Relaxed surfaces of MgTiNi2Bi2 (I-42d)

Miller indices refer to the conventional cell with roughly a = 6.1 Å, c = 12.2 Å. A slab's termination, or an adsorbate's site, needn't be the most stable one. Unless it was free, the lattice is the bulk crystal's, which may come from another functional.

A (101) slab (16 Bi, 8 Mg, 16 Ni and 8 Ti atoms), relaxed in r2SCAN:
48
Lattice="6.1002 0 0 0 13.6705 0 0 0 25.6184" pbc="T T F"
Ni 4.083 11.883 7.712
Bi 2.857 9.501 7.805
Mg 4.053 0.967 7.898
Bi 0.268 2.859 8.048
Mg 5.838 9.642 8.185
Ni 1.556 0.704 8.921
Ni 4.399 7.496 8.919
Bi 2.974 5.321 9.183
Bi 0.016 12.37 9.293
Ti 6.004 5.405 9.519
Ti 2.987 12.286 9.538
Ni 4.741 3.436 10.091
Ni 1.617 10.228 10.07
Ti 0.048 1.41 10.741
Ti 3.033 8.198 10.663
Bi 3.099 1.466 10.836
Bi 0 8.215 10.784
Ni 1.504 6.17 11.289
Ni 4.596 13.053 11.341
Mg 3.064 4.175 12.041
Mg 0.011 10.972 12.082
Bi 0 4.138 12.219
Bi 3.061 10.956 12.174
Ni 1.433 2.087 12.838
Ni 4.483 8.876 12.78
Bi 0.011 0.007 13.444
Bi 3.05 6.825 13.399
Mg 3.061 13.662 13.537
Mg 0.014 6.789 13.578
Ni 4.554 4.793 14.329
Ni 1.545 11.581 14.277
Bi 3.05 2.748 14.835
Bi 0.049 9.497 14.782
Ti 3.098 9.553 14.877
Ti 6.083 2.766 14.955
Ni 4.667 0.735 15.548
Ni 1.691 7.528 15.528
Ti 2.954 5.558 16.1
Ti 6.038 12.348 16.08
Bi 3.066 12.264 16.325
Bi 6.024 5.643 16.435
Ni 1.349 3.467 16.7
Ni 4.606 10.259 16.697
Mg 2.788 1.321 17.434
Bi 3.318 8.104 17.57
Mg 1.003 9.997 17.72
Bi 5.907 1.462 17.813
Ni 1.033 12.751 17.907

A (101) slab (8 Bi, 4 Mg, 8 Ni and 4 Ti atoms), relaxed in r2SCAN with the first 9 atoms held:
24
Lattice="6.1002 0 0 -3.0501 6.8352 0 0 0 24.9604" pbc="T T F"
Ti 0 1.376 10.762
Bi 3.05 1.425 10.786
Ni 1.525 6.222 11.325
Mg 3.05 4.113 12.127
Bi 0 4.162 12.151
Ni 1.391 2.064 12.809
Mg 3.05 0.015 13.492
Bi 3.05 6.801 13.467
Ni -1.525 4.741 14.294
Ni 1.091 4.745 7.727
Bi -0.254 2.565 7.801
Mg 2.882 2.721 8.14
Ni 1.394 0.743 8.932
Bi 3.017 5.499 9.263
Ti -0.073 5.419 9.482
Ni -1.425 3.422 10.089
Bi 3.067 2.705 14.807
Ti -0.012 2.751 14.883
Ni 4.668 0.661 15.512
Ti 2.946 5.521 16.124
Bi -0.101 5.52 16.42
Ni 1.434 3.451 16.661
Mg 3.115 1.568 17.526
Bi -0.007 1.358 17.666

A (001) slab (8 Bi, 4 Mg, 8 Ni and 4 Ti atoms), relaxed in r2SCAN:
24
Lattice="6.1002 0 0 0 6.1002 0 0 0 26.9339" pbc="T T F"
Ni 1.782 1.342 7.769
Bi 5.968 5.954 8.629
Bi 3.255 3.21 8.703
Ti 2.99 0.083 9.082
Mg 0.205 2.904 9.082
Ni 4.614 1.41 10.426
Ni 1.477 4.767 10.437
Mg 3.034 3.073 11.771
Ti 0.005 0.039 11.866
Bi 6.091 3.083 11.962
Bi 3.054 0.031 12.06
Ni 1.428 1.559 13.468
Ni 4.672 4.609 13.466
Bi 3.046 3.081 14.874
Bi 0.01 0.033 14.972
Ti 6.095 3.089 15.068
Mg 3.066 0.023 15.162
Ni 4.623 1.717 16.497
Ni 1.486 4.461 16.507
Ti 3.11 3.133 17.852
Mg 5.895 5.954 17.852
Bi 2.845 0.159 18.231
Bi 0.132 2.904 18.305
Ni 4.318 4.393 19.165

A (110) slab (12 Bi, 6 Mg, 12 Ni and 6 Ti atoms), relaxed in r2SCAN:
36
Lattice="7.4849 0 0 -2.5132 7.0504 0 0 0 25.6732" pbc="T T F"
Bi 1.122 1.838 7.215
Bi 3.645 5.359 7.199
Mg 3.631 0.023 7.474
Ni -1.336 6.027 7.585
Ni 3.656 2.792 7.683
Ti 6.154 3.64 7.689
Mg 0.017 0.004 9.544
Ni 0.036 2.718 9.522
Bi 5.037 1.673 9.586
Ti 2.526 3.497 9.558
Bi 0.047 5.315 9.647
Ni 2.504 6.066 9.686
Bi 1.243 1.769 11.742
Ni 3.734 2.525 11.672
Bi 3.831 5.226 11.748
Mg -1.226 3.489 11.778
Ti 1.297 7.03 11.773
Ni -1.155 6.226 11.855
Ni 2.588 6.226 13.818
Bi 4.985 1.769 13.931
Mg 2.516 3.489 13.895
Bi 0.088 5.226 13.925
Ti -2.445 7.03 13.901
Ni -0.009 2.525 14.001
Bi 3.79 5.315 16.026
Ni -1.238 6.066 15.987
Mg 3.759 0.004 16.129
Bi 1.295 1.673 16.087
Ti -1.216 3.497 16.115
Ni 3.779 2.718 16.151
Ni -0.087 2.792 17.99
Ti 2.411 3.64 17.984
Ni 2.407 6.027 18.089
Mg 7.373 0.023 18.199
Bi 4.864 1.838 18.458
Bi -0.098 5.359 18.474

A (102) slab (20 Bi, 10 Mg, 20 Ni and 10 Ti atoms), relaxed in r2SCAN:
60
Lattice="6.1002 0 0 0 17.2778 0 0 0 23.5285" pbc="T T F"
Bi 2.949 4.42 7.209
Bi 2.959 8.573 7.175
Bi 2.974 12.87 7.221
Bi 2.979 0.093 7.271
Mg 6.022 0.037 7.46
Mg 6.009 12.932 7.472
Ni 4.609 2.41 7.566
Ni 4.674 6.509 7.596
Ti 5.99 4.381 7.663
Ti 6.017 8.616 7.651
Ni 4.477 10.645 7.688
Ni 4.351 15.13 7.658
Mg 3.072 2.181 9.54
Ni 1.536 8.724 9.497
Bi 0.075 2.108 9.595
Ni 1.406 4.343 9.622
Mg 3.053 6.47 9.552
Ti 3.099 10.804 9.579
Bi 0.067 10.864 9.643
Ni 1.726 12.956 9.59
Bi 0.099 15.089 9.552
Ti 3.126 15.138 9.55
Bi 0.042 6.54 9.704
Ni 1.589 17.21 9.699
Ti 0.043 0.008 11.743
Bi 3.1 4.293 11.73
Bi 3.102 8.61 11.724
Mg 0.05 12.957 11.736
Ni 4.635 15.22 11.663
Bi 3.1 0.05 11.798
Ni 4.74 2.172 11.764
Ti 0.043 4.335 11.786
Mg 0.05 8.664 11.793
Ni 4.512 10.81 11.764
Bi 3.102 13.011 11.804
Ni 4.635 6.401 11.865
Ni 1.589 4.411 13.83
Bi 0.042 15.081 13.824
Ni 1.406 0 13.906
Bi 0.075 2.235 13.933
Ni 1.726 8.665 13.939
Bi 0.067 10.757 13.885
Ti 3.099 10.817 13.95
Mg 3.072 2.162 13.989
Bi 0.099 6.532 13.977
Ti 3.126 6.483 13.978
Ni 1.536 12.897 14.031
Mg 3.053 15.151 13.977
Ni 4.477 10.975 15.841
Ni 4.351 6.491 15.871
Ti 6.017 13.005 15.877
Ni 4.674 15.112 15.933
Ti 5.99 17.24 15.866
Ni 4.609 1.933 15.962
Mg 6.022 4.306 16.069
Mg 6.009 8.689 16.057
Bi 2.979 4.25 16.257
Bi 2.974 8.751 16.308
Bi 2.949 17.2 16.32
Bi 2.959 13.048 16.353

A (103) slab (32 Bi, 16 Mg, 32 Ni and 16 Ti atoms), relaxed in r2SCAN:
96
Lattice="6.1002 0 0 0 22.0133 0 0 0 28.2609" pbc="T T F"
Bi 5.803 9.574 7.444
Ni 1.513 7.746 7.531
Bi 2.857 20.419 7.585
Ti 2.861 9.385 8.072
Ti 6.039 20.346 8.145
Bi 2.983 2.505 8.399
Ni 1.357 11.364 8.44
Bi 5.966 13.605 8.394
Ni 4.494 0.251 8.47
Mg 6.057 2.466 8.633
Mg 2.937 13.556 8.65
Ni 4.436 4.545 9.252
Bi 3.057 6.725 9.33
Ni 1.328 15.634 9.276
Bi 6.014 17.795 9.361
Mg 2.978 17.903 9.434
Mg 6.052 6.879 9.459
Ni 4.536 9.058 9.807
Ni 1.514 20.059 9.891
Ti 3.085 0.019 10.34
Ti 0.001 11.061 10.297
Bi 3.072 11.144 10.416
Bi 0.049 0.11 10.475
Ni 1.746 2.124 10.759
Ni 4.756 13.169 10.755
Bi 0.137 4.222 11.1
Ti 3.156 4.22 11.126
Ti 0.068 15.272 11.15
Bi 3.143 15.264 11.121
Ni 1.585 6.299 11.609
Ni 4.614 17.314 11.651
Bi 0.037 8.493 11.936
Mg 3.08 8.467 11.931
Mg 0.043 19.454 11.992
Bi 3.096 19.492 12.004
Ni 1.442 10.62 12.462
Ni 4.519 21.61 12.514
Mg 0.092 1.741 12.917
Bi 3.141 1.747 12.913
Bi 0.06 12.768 12.899
Mg 3.11 12.757 12.894
Ni 4.676 3.956 13.193
Ni 1.593 14.972 13.215
Ti 0.077 5.971 13.653
Bi 3.128 6.002 13.704
Ti 3.103 16.976 13.706
Bi 0.051 17.01 13.758
Ni 4.761 8.087 14.098
Ni 1.71 19.081 14.163
Bi 3.101 10.158 14.503
Ti 0.053 10.192 14.555
Bi 0.078 21.166 14.557
Ti 3.127 21.198 14.608
Ni 4.643 12.196 15.046
Ni 1.626 1.199 15.068
Bi 0.091 3.408 15.348
Mg 3.143 3.414 15.343
Mg 0.06 14.411 15.367
Bi 3.11 14.4 15.362
Ni 1.469 5.558 15.747
Ni 4.492 16.548 15.799
Bi 0.045 7.676 16.257
Mg 3.093 7.714 16.269
Mg 0.03 18.701 16.33
Bi 3.087 18.675 16.324
Ni 1.564 9.854 16.61
Ni 4.635 20.869 16.652
Ti 0.106 0.935 17.134
Bi 0.092 11.904 17.14
Ti 3.118 11.896 17.111
Bi 3.187 0.933 17.161
Ni 4.796 3.031 17.502
Ni 1.706 13.999 17.506
Bi 3.099 5.045 17.786
Bi 0.022 16.025 17.845
Ti 0.035 5.135 17.92
Ti 3.051 16.107 17.964
Ni 4.564 7.109 18.37
Ni 1.486 18.11 18.454
Mg 6.028 9.265 18.826
Mg 3.002 20.29 18.802
Bi 2.964 9.373 18.9
Bi 0.007 20.443 18.931
Ni 1.386 0.61 19.009
Ni 4.378 11.534 18.985
Mg 3.007 2.689 19.628
Mg 5.988 13.612 19.611
Ni 1.443 4.904 19.79
Ni 4.407 15.805 19.821
Bi 6.033 2.65 19.862
Bi 2.916 13.564 19.867
Ti 2.989 6.823 20.116
Ti 5.911 17.784 20.189
Bi 5.907 6.749 20.676
Ni 4.563 19.423 20.73
Bi 2.753 17.594 20.817

A (100) slab (16 Bi, 8 Mg, 16 Ni and 8 Ti atoms), relaxed in r2SCAN:
48
Lattice="6.1002 0 0 0 12.2339 0 0 0 26.9005" pbc="T T F"
Ni 4.215 10.949 7.666
Ni 1.681 1.569 7.764
Bi 3.287 3.224 8.713
Bi 6.028 6.03 8.741
Bi 2.866 9.077 8.689
Bi 0.024 12.201 8.728
Mg 2.925 6.168 8.976
Mg 5.969 9.137 8.96
Ti 3.077 0.044 9.053
Ti 0.145 3.01 9.063
Ni 4.655 1.537 10.329
Ni 1.431 4.588 10.43
Ni 1.626 10.651 10.421
Ni 4.531 7.616 10.478
Mg 3.085 3.041 11.824
Ti 6.095 6.109 11.844
Ti 3.021 9.152 11.835
Bi 6.051 9.203 11.942
Mg 0.011 12.21 11.858
Bi 3.047 0.036 11.976
Bi 0.055 2.999 12.004
Bi 3.057 6.05 11.971
Ni 1.495 7.631 13.28
Ni 4.712 4.569 13.447
Ni 4.438 10.686 13.453
Ni 1.555 1.514 13.62
Bi 0.003 6.153 14.924
Bi 2.995 9.116 14.896
Bi 6.094 12.167 14.929
Bi 3.099 3.086 14.959
Mg 3.039 6.093 15.043
Ti 0.029 3.035 15.066
Mg 6.065 9.158 15.077
Ti 3.056 12.226 15.057
Ni 4.619 1.499 16.423
Ni 1.424 4.534 16.48
Ni 1.619 10.705 16.471
Ni 4.495 7.654 16.571
Ti 6.073 6.161 17.847
Ti 2.905 9.127 17.838
Mg 0.125 0.051 17.924
Mg 3.181 3.02 17.941
Bi 0.184 2.96 18.212
Bi 3.027 6.084 18.173
Bi 5.864 9.341 18.188
Bi 3.122 12.147 18.159
Ni 1.369 7.686 19.136
Ni 4.935 4.832 19.234
